Relaxed structures from a DFT study of O on P's site next to P on In's site in InP (F-43m)

They can include metastable forms and reference structures, such as a clean host or a free molecule. Learned potentials proposed many of the starting structures, and made any amorphous part.

A periodic cell (In127OP128, charge +3), relaxed in HSE06:
256
Lattice="-11.8042 11.8042 11.8042 11.8042 -11.8042 11.8042 11.8042 11.8042 -11.8042" pbc="T T T"
P 11.773 11.773 -11.773
P 13.05 10.451 -10.451
P 10.45 13.05 -10.451
In 11.717 8.845 -8.845
In 8.845 11.718 -8.845
P 7.368 7.369 -7.368
P 13.268 7.412 -7.412
P 7.411 13.269 -7.412
P 10.314 10.314 -7.335
In 5.895 5.896 -5.896
In 11.803 5.916 -5.916
In 17.693 5.912 -5.912
In 8.829 8.83 -5.87
In 14.742 8.861 -5.909
In 5.916 11.804 -5.916
In 11.792 11.792 -5.863
In 8.861 14.742 -5.909
In 5.911 17.694 -5.912
P 7.383 4.428 -4.428
P 13.28 4.439 -4.439
P 19.175 4.429 -4.429
P 4.428 7.384 -4.428
P 10.334 7.374 -4.42
P 16.221 7.385 -4.438
P 7.373 10.334 -4.42
P 4.439 13.28 -4.439
P 4.428 19.176 -4.429
In 11.809 2.959 -2.959
In 17.683 2.961 -2.962
In 14.752 5.907 -2.956
In 2.959 11.81 -2.959
In 5.907 14.752 -2.956
In 2.961 17.684 -2.962
In 5.958 2.942 -2.942
In 8.864 5.898 -2.946
In 2.941 5.959 -2.942
In 5.898 8.864 -2.946
In 11.805 8.851 -2.94
In 8.85 11.805 -2.94
P 7.415 1.476 -1.476
P 13.276 1.48 -1.48
P 19.148 1.468 -1.468
P 4.445 4.445 -1.514
P 10.336 4.428 -1.474
P 16.226 4.427 -1.475
P 1.475 7.415 -1.476
P 7.385 7.386 -1.485
P 13.282 7.374 -1.473
P 4.427 10.337 -1.474
P 10.33 10.331 -1.473
P 1.48 13.276 -1.48
P 7.374 13.283 -1.473
P 4.427 16.227 -1.475
P 1.467 19.149 -1.468
O 0.836 0.837 -0.835
In 5.963 0.01 -0.01
In 11.806 0.003 -0.003
In 17.667 -0.012 0.012
In 20.682 2.866 -0.028
In 8.88 2.962 0.016
In 14.745 2.952 -0.002
In 5.936 5.937 0.015
In 11.809 5.904 0.003
In 17.728 5.868 0
In 0.01 5.963 -0.01
In 14.768 8.836 -0.001
In 2.961 8.88 0.016
In 8.858 8.859 0.004
In 0.003 11.806 -0.003
In 5.904 11.809 0.003
In 2.951 14.746 -0.002
In 8.836 14.769 -0.001
In -0.012 17.667 0.012
In 5.867 17.729 0
In 2.866 20.682 -0.028
In 3.21 3.211 0.266
P 7.383 -1.479 1.479
P 13.277 -1.474 1.474
P 19.139 -1.49 1.49
P 4.448 1.437 1.492
P 10.338 1.479 1.486
P 16.219 1.479 1.479
P 1.437 4.448 1.492
P 7.38 4.427 1.482
P 13.276 4.426 1.478
P 19.237 4.368 1.462
P -1.479 7.384 1.479
P 4.427 7.38 1.481
P 10.325 7.375 1.475
P 16.25 7.354 1.473
P 1.479 10.338 1.486
P 7.374 10.326 1.475
P 13.283 10.318 1.466
P -1.474 13.277 1.474
P 4.426 13.277 1.478
P 10.317 13.283 1.466
P 1.478 16.22 1.479
P 7.353 16.25 1.473
P -1.49 19.14 1.49
P 4.368 19.238 1.462
In 5.884 -2.941 2.942
In 11.799 -2.945 2.945
In 2.865 0.027 2.926
In 0.027 2.866 2.926
In 17.713 2.938 2.943
In -2.942 5.884 2.941
In 14.763 5.889 2.945
In 11.805 8.851 2.939
In -2.946 11.8 2.945
In 8.851 11.805 2.939
In 5.888 14.764 2.945
In 2.937 17.713 2.943
In 17.673 -2.974 2.974
In 8.864 0.001 2.953
In 14.743 0.001 2.954
In 5.937 2.961 2.992
In 11.805 2.965 2.968
In 2.961 5.937 2.992
In 8.86 5.911 2.966
In 0.001 8.865 2.953
In 5.911 8.86 2.966
In 2.964 11.806 2.968
In 0 14.744 2.954
In -2.975 17.674 2.974
P 7.36 -4.417 4.417
P 13.289 -4.418 4.418
P 4.368 -1.462 4.371
P 10.329 -1.478 4.429
P 16.224 -1.47 4.431
P 7.386 1.466 4.439
P 13.277 1.479 4.43
P -1.462 4.368 4.371
P 4.428 4.429 4.433
P 16.242 4.417 4.419
P -4.417 7.361 4.417
P 1.466 7.387 4.439
P 7.387 7.388 4.443
P 13.27 7.365 4.417
P -1.479 10.329 4.429
P 10.325 10.326 4.42
P -4.418 13.29 4.418
P 1.478 13.277 4.43
P 7.365 13.271 4.417
P -1.47 16.224 4.431
P 4.417 16.243 4.419
P 1.467 1.468 4.46
P 10.33 4.446 4.45
P 4.445 10.331 4.45
In 11.789 -5.867 5.867
In 8.838 -2.944 5.893
In 14.75 -2.94 5.906
In 5.867 0 5.88
In 11.801 0.005 5.9
In 14.76 2.948 5.897
In 2.961 2.962 5.925
In 8.858 2.959 5.915
In 0 5.868 5.88
In 5.911 5.912 5.915
In 11.804 5.925 5.936
In -2.945 8.838 5.893
In 14.765 8.813 5.867
In 2.959 8.859 5.915
In 8.862 8.863 5.92
In -5.868 11.789 5.867
In 0.005 11.801 5.9
In 5.924 11.804 5.936
In -2.94 14.75 5.906
In 2.948 14.76 5.897
In 8.812 14.765 5.867
P 13.318 -7.359 7.358
P 10.322 -4.424 7.377
P 1.478 -1.479 7.389
P 7.354 -1.473 7.358
P 13.278 -1.467 7.376
P -1.479 1.479 7.389
P 4.427 1.475 7.382
P 10.326 1.473 7.378
P -4.42 4.417 7.366
P 1.475 4.427 7.382
P 7.384 4.438 7.387
P 13.279 4.422 7.377
P -1.474 7.354 7.358
P 4.438 7.385 7.387
P 10.342 7.433 7.436
P -4.425 10.323 7.377
P 1.472 10.326 7.378
P 7.433 10.343 7.436
P 13.241 10.312 7.356
P 10.312 13.242 7.355
P -7.359 13.318 7.358
P -1.468 13.278 7.376
P 4.422 13.279 7.377
In 11.537 -8.592 8.593
In -8.593 11.538 8.593
In 8.812 -5.867 8.843
In 5.888 -2.945 8.845
In 11.788 -2.924 8.842
In 8.836 0.001 8.84
In -2.946 5.889 8.845
In -5.867 8.813 8.843
In 0.001 8.837 8.84
In -2.925 11.789 8.842
In 2.951 0.002 8.863
In 11.805 2.942 8.852
In 0.001 2.952 8.863
In 5.907 2.956 8.856
In 2.956 5.907 8.856
In 8.861 5.909 8.866
In 5.909 8.861 8.866
In 11.831 8.878 8.938
In 2.941 11.806 8.852
In 8.878 11.832 8.938
P 7.365 -4.417 10.338
P 4.426 -1.478 10.332
P 10.318 -1.466 10.325
P 1.48 1.48 10.332
P 7.374 1.473 10.326
P -1.479 4.426 10.332
P 4.439 4.439 10.328
P 10.325 4.415 10.326
P -4.418 7.365 10.338
P 1.473 7.375 10.325
P 7.412 7.412 10.34
P -1.467 10.318 10.325
P 4.415 10.325 10.326
P 10.312 -7.355 10.367
P -7.356 10.312 10.367
P 10.451 10.451 10.558
In 8.851 -2.939 11.803
In 0.003 0.003 11.802
In 5.904 -0.003 11.799
In 8.85 2.94 11.803
In 2.959 2.959 11.799
In -0.004 5.904 11.799
In 5.916 5.916 11.805
In -2.94 8.851 11.803
In 2.939 8.851 11.803
In 8.845 8.846 11.89
P 7.375 -1.475 13.282
P 4.427 1.474 13.271
P 1.474 4.428 13.271
P 7.373 4.42 13.274
P -1.476 7.375 13.282
P 4.42 7.374 13.274
In 5.911 -2.966 14.748
In 2.961 -0.015 14.728
In 5.898 2.946 14.744
In -0.016 2.962 14.728
In -2.966 5.911 14.748
In 2.945 5.898 14.744
P 4.427 -1.481 16.228
P 1.475 1.476 16.193
P -1.482 4.427 16.228
P 4.428 4.428 16.224
In 0.01 0.01 17.645
In 2.941 2.942 17.649

A periodic cell (In127OP128, charge +1), relaxed in r2SCAN:
256
Lattice="-11.8135 11.8135 11.8135 11.8135 -11.8135 11.8135 11.8135 11.8135 -11.8135" pbc="T T T"
P 11.687 11.685 -11.685
P 13.029 10.41 -10.411
P 10.411 13.029 -10.412
In 11.714 8.821 -8.821
In 8.823 11.715 -8.822
P 7.378 7.378 -7.378
P 13.286 7.401 -7.401
P 7.401 13.286 -7.401
P 10.313 10.313 -7.323
In 5.904 5.904 -5.904
In 11.814 5.91 -5.91
In 8.832 8.832 -5.86
In 5.91 11.814 -5.91
In 11.808 11.808 -5.878
P 7.411 4.445 -4.444
P 13.296 4.435 -4.435
P 4.445 7.412 -4.445
P 10.348 7.378 -4.415
P 7.379 10.349 -4.416
P 4.435 13.296 -4.435
In 5.931 2.981 -2.978
In 11.813 2.957 -2.957
In 17.715 2.955 -2.955
In 2.98 5.932 -2.98
In 14.771 5.913 -2.957
In 2.957 11.813 -2.957
In 5.913 14.77 -2.957
In 2.955 17.714 -2.955
In 8.869 5.906 -2.941
In 5.906 8.869 -2.941
In 11.82 8.861 -2.941
In 8.862 11.82 -2.941
P 7.375 1.481 -1.481
P 13.29 1.479 -1.479
P 19.185 1.465 -1.465
P 4.439 4.44 -1.515
P 10.342 4.427 -1.468
P 16.247 4.431 -1.475
P 1.481 7.375 -1.481
P 7.383 7.383 -1.474
P 13.296 7.38 -1.47
P 4.427 10.342 -1.468
P 10.338 10.338 -1.471
P 1.479 13.29 -1.479
P 7.381 13.296 -1.47
P 4.431 16.246 -1.475
P 1.465 19.183 -1.465
O 0.753 0.75 -0.751
In 2.803 2.81 -0.362
In 5.888 0.007 -0.005
In 11.808 0.003 -0.002
In 17.692 -0.005 0.005
In 8.857 2.948 -0.001
In 14.757 2.966 0.003
In 0.004 5.889 -0.005
In 5.9 5.9 -0.003
In 11.814 5.909 0.009
In 2.947 8.857 -0.001
In 8.86 8.86 0.007
In 0.003 11.808 -0.002
In 5.909 11.814 0.009
In 2.966 14.756 0.003
In -0.006 17.691 0.006
P 4.312 1.506 1.337
P 1.503 4.316 1.34
P 7.372 -1.465 1.465
P 13.284 -1.475 1.475
P 19.136 -1.5 1.501
P 10.339 1.484 1.484
P 16.235 1.485 1.477
P 7.374 4.425 1.473
P 13.293 4.447 1.496
P -1.466 7.373 1.466
P 4.425 7.374 1.473
P 10.336 7.385 1.487
P 1.484 10.339 1.484
P 7.384 10.336 1.487
P -1.476 13.284 1.476
P 4.448 13.294 1.497
P 1.485 16.234 1.478
P -1.501 19.136 1.501
In 5.892 -2.938 2.939
In 8.852 0.005 2.949
In 2.883 0.058 2.872
In 0.057 2.883 2.873
In 5.836 2.944 2.88
In 17.733 2.952 2.938
In 2.943 5.838 2.882
In -2.939 5.893 2.939
In 0.005 8.853 2.95
In 2.952 17.733 2.938
In 11.806 -2.953 2.954
In 17.674 -2.982 2.982
In 14.754 0.006 2.952
In 11.808 2.971 2.967
In 8.853 5.905 2.959
In 14.77 5.93 2.978
In 5.906 8.853 2.959
In 11.818 8.864 2.961
In -2.954 11.807 2.954
In 2.972 11.808 2.967
In 8.864 11.818 2.961
In 0.006 14.754 2.953
In 5.931 14.77 2.979
In -2.982 17.674 2.982
P 7.369 -4.421 4.421
P 13.287 -4.43 4.431
P 10.326 -1.477 4.429
P 16.229 -1.465 4.435
P 4.364 -1.45 4.354
P 1.465 1.465 4.442
P 7.339 1.488 4.384
P 13.284 1.483 4.433
P -1.45 4.364 4.354
P 4.418 4.418 4.413
P 16.258 4.432 4.425
P 1.488 7.34 4.386
P -4.421 7.369 4.421
P 7.393 7.393 4.445
P -1.478 10.327 4.429
P 10.348 10.348 4.442
P -4.431 13.288 4.431
P 1.483 13.283 4.433
P -1.465 16.229 4.436
P 4.432 16.257 4.426
P 10.338 4.457 4.454
P 13.301 7.428 4.474
P 4.458 10.339 4.455
P 7.429 13.302 4.475
In 5.919 -5.91 5.91
In 11.816 -5.913 5.914
In 8.854 -2.96 5.908
In 2.952 -2.938 5.894
In 14.755 -2.944 5.908
In 5.873 0.002 5.864
In 11.805 0 5.904
In -2.938 2.952 5.894
In 2.955 2.955 5.912
In 8.834 2.957 5.883
In 14.77 2.957 5.9
In -5.91 5.919 5.91
In 0.002 5.873 5.865
In 5.904 5.904 5.894
In 11.815 5.949 5.941
In 2.957 8.835 5.884
In -2.96 8.855 5.908
In 8.874 8.875 5.921
In -5.914 11.816 5.914
In 0 11.805 5.905
In 5.949 11.816 5.941
In -2.945 14.755 5.908
In 2.957 14.77 5.9
P 7.401 -7.395 7.395
P 13.328 -7.373 7.375
P 4.432 -4.425 7.369
P 10.34 -4.439 7.389
P 1.485 -1.478 7.393
P 7.359 -1.475 7.356
P 13.281 -1.472 7.387
P -1.477 1.485 7.392
P 4.431 1.475 7.38
P 10.317 1.48 7.366
P -4.425 4.432 7.37
P 1.475 4.431 7.38
P 7.388 4.444 7.382
P 13.288 4.433 7.382
P -7.395 7.4 7.395
P -1.475 7.359 7.356
P 4.444 7.388 7.382
P 10.363 7.459 7.45
P -4.44 10.34 7.389
P 1.48 10.317 7.366
P -7.374 13.33 7.374
P -1.472 13.281 7.387
P 4.433 13.289 7.382
P 7.46 10.364 7.45
In 8.847 -0.005 8.842
In 11.81 2.943 8.848
In -0.005 8.847 8.842
In 2.944 11.81 8.848
In 8.932 -5.976 8.87
In 5.93 -2.978 8.857
In 11.815 -2.956 8.866
In 2.965 -0.003 8.87
In -0.003 2.966 8.87
In 5.913 2.957 8.856
In -2.978 5.93 8.857
In 2.957 5.913 8.856
In 8.875 5.919 8.861
In -5.976 8.931 8.87
In 5.92 8.876 8.861
In 11.87 8.939 8.931
In -2.956 11.815 8.866
In 8.942 11.872 8.93
In 12.179 -9.006 9.011
In -9.002 12.165 9
P 10.475 -7.498 10.308
P 7.428 -4.474 10.325
P 4.447 -1.496 10.334
P 10.329 -1.474 10.329
P 1.479 1.479 10.337
P 7.38 1.47 10.331
P -1.496 4.447 10.334
P 4.435 4.435 10.331
P 10.336 4.421 10.329
P -4.474 7.428 10.326
P 1.47 7.38 10.331
P 7.401 7.401 10.341
P -1.475 10.33 10.33
P 4.421 10.336 10.329
P -7.498 10.473 10.31
P 10.411 10.411 10.598
In 8.94 -8.929 11.755
In 5.949 -5.941 11.812
In 2.971 -2.967 11.819
In 8.864 -2.96 11.809
In 0.003 0.003 11.819
In 5.909 -0.009 11.813
In 8.861 2.941 11.807
In -2.966 2.971 11.819
In 2.957 2.957 11.814
In -5.941 5.949 11.812
In -0.009 5.909 11.813
In 5.91 5.91 11.813
In -8.93 8.939 11.756
In -2.961 8.864 11.809
In 2.941 8.861 11.807
In 8.821 8.822 11.913
P 7.46 -7.449 13.264
P 4.457 -4.454 13.289
P 1.484 -1.484 13.288
P 7.384 -1.487 13.291
P -1.484 1.484 13.288
P 4.427 1.468 13.286
P 1.468 4.427 13.286
P 7.378 4.415 13.279
P -4.454 4.457 13.289
P -1.487 7.385 13.291
P 4.415 7.378 13.279
P -7.449 7.459 13.264
In 5.905 -2.959 14.774
In 2.947 0.001 14.77
In 0.001 2.948 14.77
In 5.906 2.941 14.758
In -2.959 5.905 14.774
In 2.941 5.906 14.758
P 4.444 4.445 16.216
P 4.425 -1.473 16.253
P 1.481 1.481 16.252
P -1.473 4.425 16.253
In 0.004 0.007 17.739
In 2.979 2.981 17.696
In 2.944 -2.883 17.789
In -2.88 2.944 17.791
P 1.503 -1.341 19.311
P -1.336 1.507 19.315

A periodic cell (In127OP128, charge +1), relaxed in HSE06:
256
Lattice="-11.8042 11.8042 11.8042 11.8042 -11.8042 11.8042 11.8042 11.8042 -11.8042" pbc="T T T"
In 8.907 12.07 -8.908
P 10.323 10.446 -7.479
P 7.39 7.394 -7.391
P 13.256 7.452 -7.448
P 7.348 13.333 -7.349
In 8.866 8.915 -5.966
In 5.906 5.914 -5.906
In 11.805 5.944 -5.94
In 5.898 11.804 -5.898
P 13.278 4.453 -4.452
P 10.32 7.417 -4.468
P 7.366 4.428 -4.424
P 4.418 7.362 -4.418
P 7.383 10.33 -4.437
P 4.422 13.277 -4.423
In 11.808 2.969 -2.966
In 8.85 5.923 -2.976
In 14.762 5.901 -2.959
In 5.903 8.845 -2.958
In 11.8 8.855 -2.957
In 2.975 17.664 -2.975
In 5.89 2.948 -2.942
In 17.77 2.938 -2.89
In 2.939 5.883 -2.939
In 2.948 11.796 -2.948
In 8.856 11.801 -2.95
In 5.9 14.743 -2.938
P 7.385 1.482 -1.478
P 4.353 4.357 -1.452
P 10.325 4.442 -1.495
P 16.241 4.421 -1.475
P 1.469 7.371 -1.469
P 7.351 7.352 -1.474
P 13.281 7.377 -1.485
P 4.428 10.319 -1.477
P 10.322 10.32 -1.473
P 1.474 13.275 -1.474
P 7.381 13.271 -1.47
P 4.431 16.217 -1.464
P 1.499 19.126 -1.499
P 19.283 1.481 -1.359
In 11.808 0.002 0.002
In 17.708 0.004 0.004
In 2.867 2.86 0.031
In 14.754 2.948 -0.003
In 8.861 2.961 -0.005
In -0.004 5.901 0.004
In 5.86 5.865 -0.001
In 11.802 5.904 -0.009
In 2.95 8.847 0.004
In 8.835 8.839 -0.004
In -0.002 11.8 0.002
In 5.9 11.795 0.002
In 2.95 14.743 0.007
In 0.007 17.682 -0.008
P 7.385 -1.477 1.482
P 19.283 -1.358 1.481
P 4.433 1.462 1.461
P 10.328 1.477 1.477
P 16.231 1.48 1.48
P 1.358 4.325 1.481
P 7.373 4.425 1.473
P 13.274 4.424 1.467
P 4.387 7.337 1.484
P -1.48 7.377 1.48
P 10.322 7.374 1.469
P 1.484 10.331 1.482
P 7.362 10.31 1.479
P -1.477 13.28 1.477
P 4.431 13.274 1.482
P 1.477 16.223 1.482
P -1.462 19.175 1.461
O -1.895 1.895 1.895
In 5.89 -2.941 2.948
In 17.77 -2.89 2.938
In 2.867 0.031 2.859
In 14.754 -0.003 2.948
In -0.266 2.896 2.896
In 5.903 2.948 2.948
In 2.889 5.838 2.938
In 14.742 5.904 2.938
In 0.003 8.854 2.948
In 11.797 8.854 2.939
In 8.843 11.8 2.943
In -2.948 17.705 2.948
In 2.941 17.718 2.947
In -0.032 20.741 2.86
In 11.808 -2.966 2.969
In 8.861 -0.004 2.961
In 11.803 2.953 2.953
In 17.665 2.979 2.979
In -2.979 5.944 2.979
In 8.848 5.905 2.953
In 5.882 8.829 2.954
In -2.953 11.806 2.953
In 2.966 11.8 2.969
In 0.004 14.747 2.961
In 5.899 14.757 2.956
P 1.358 1.481 4.325
P 7.366 -4.424 4.428
P 4.353 -1.452 4.357
P 10.325 -1.494 4.442
P 16.241 -1.474 4.421
P 7.373 1.473 4.425
P 13.274 1.467 4.423
P 4.41 4.414 4.414
P 10.323 4.429 4.429
P 16.198 4.445 4.444
P -4.445 7.41 4.444
P 1.474 7.367 4.42
P 7.376 7.38 4.438
P 13.268 7.373 4.413
P -1.467 10.334 4.423
P 10.322 10.327 4.419
P -4.429 13.285 4.429
P 1.494 13.283 4.442
P 7.379 13.277 4.431
P -1.473 16.236 4.425
P 4.424 16.243 4.428
P 13.278 -4.452 4.453
P -1.529 4.455 4.455
P 4.452 10.33 4.453
In 2.889 2.938 5.838
In 5.906 -5.906 5.913
In 11.805 -5.94 5.944
In 8.85 -2.975 5.922
In 14.762 -2.959 5.901
In 2.939 -2.938 5.883
In -0.004 0.004 5.9
In 5.86 -0.001 5.864
In 11.802 -0.009 5.904
In 14.742 2.938 5.904
In -2.979 2.979 5.943
In 8.848 2.953 5.905
In -5.903 5.903 5.903
In 0.001 5.906 5.906
In 5.891 5.898 5.898
In 11.802 5.904 5.904
In 2.959 8.847 5.9
In -2.938 8.866 5.904
In 8.856 8.863 5.914
In -5.904 11.806 5.904
In 0.009 11.806 5.904
In 5.94 11.804 5.944
In -2.953 14.76 5.905
In 2.975 14.758 5.922
P 4.387 1.484 7.336
P 7.39 -7.39 7.394
P 10.32 -4.468 7.417
P 4.418 -4.418 7.362
P 1.469 -1.469 7.37
P 7.351 -1.474 7.352
P 13.281 -1.485 7.376
P -1.48 1.48 7.376
P 10.322 1.47 7.373
P -4.445 4.445 7.41
P 1.475 4.421 7.367
P 7.376 4.439 7.38
P 13.268 4.413 7.373
P -7.374 7.374 7.374
P -1.473 7.382 7.381
P 4.442 7.386 7.386
P 10.336 7.393 7.393
P -4.413 10.34 7.373
P 1.485 10.327 7.376
P -7.393 13.273 7.393
P -1.47 13.286 7.373
P 4.467 13.288 7.417
P 13.256 -7.447 7.451
P 7.447 10.352 7.451
In 5.903 -2.957 8.845
In 2.95 0.004 8.847
In 8.835 -0.004 8.838
In 5.882 2.954 8.829
In 2.959 5.901 8.846
In -5.86 8.829 8.829
In 11.892 8.825 8.825
In -8.824 11.716 8.824
In 8.866 -5.966 8.915
In 11.8 -2.957 8.854
In 0.003 2.948 8.854
In 11.797 2.939 8.854
In -2.938 5.904 8.866
In 8.856 5.914 8.863
In 0.008 8.856 8.856
In 5.921 8.866 8.865
In -2.939 11.811 8.854
In 2.957 11.808 8.854
In 8.945 11.836 8.937
P 7.383 -4.437 10.33
P 4.428 -1.477 10.319
P 10.322 -1.473 10.32
P 1.484 1.482 10.331
P 7.362 1.479 10.31
P -1.467 4.424 10.334
P 10.322 4.419 10.327
P 4.452 4.453 10.33
P -4.413 7.373 10.34
P 1.485 7.377 10.327
P -7.322 10.305 10.305
P -1.47 10.33 10.33
P 4.434 10.335 10.335
P 1.473 13.286 10.32
P 10.323 -7.479 10.446
P 7.447 7.452 10.352
P 10.612 10.416 10.416
P -10.415 12.997 10.415
In -8.824 8.824 11.716
P -11.747 11.749 11.748
In 5.898 -5.898 11.804
In 2.948 -2.948 11.796
In 8.856 -2.95 11.801
In -0.002 0.002 11.8
In 5.9 0.002 11.795
In 8.843 2.943 11.8
In -2.953 2.953 11.806
In 2.966 2.969 11.8
In -5.904 5.904 11.806
In 0.009 5.904 11.806
In 5.94 5.944 11.803
In -2.939 8.854 11.811
In 2.957 8.855 11.808
In 8.944 8.938 11.836
In -5.878 11.797 11.797
In 8.907 -8.908 12.07
P -10.416 10.415 12.996
P 7.349 -7.349 13.333
P 4.423 -4.423 13.277
P 1.474 -1.474 13.274
P 7.381 -1.47 13.271
P -1.477 1.477 13.28
P 4.431 1.482 13.274
P -4.429 4.429 13.285
P 1.494 4.442 13.283
P 7.379 4.431 13.277
P -7.393 7.393 13.272
P -1.47 7.374 13.286
P 4.467 7.417 13.288
P 1.473 10.32 13.286
In 5.9 -2.938 14.742
In 2.95 0.007 14.743
In 0.004 2.961 14.747
In 5.899 2.956 14.757
In -2.953 5.905 14.76
In 2.975 5.923 14.758
P 4.431 -1.464 16.217
P 1.477 1.482 16.223
P -1.473 4.425 16.236
P 4.424 4.428 16.242
In 2.975 -2.975 17.664
In 0.007 -0.007 17.682
In -2.948 2.948 17.705
In 2.941 2.948 17.718
P 1.499 -1.499 19.126
P -1.462 1.462 19.175
In -0.032 2.86 20.741
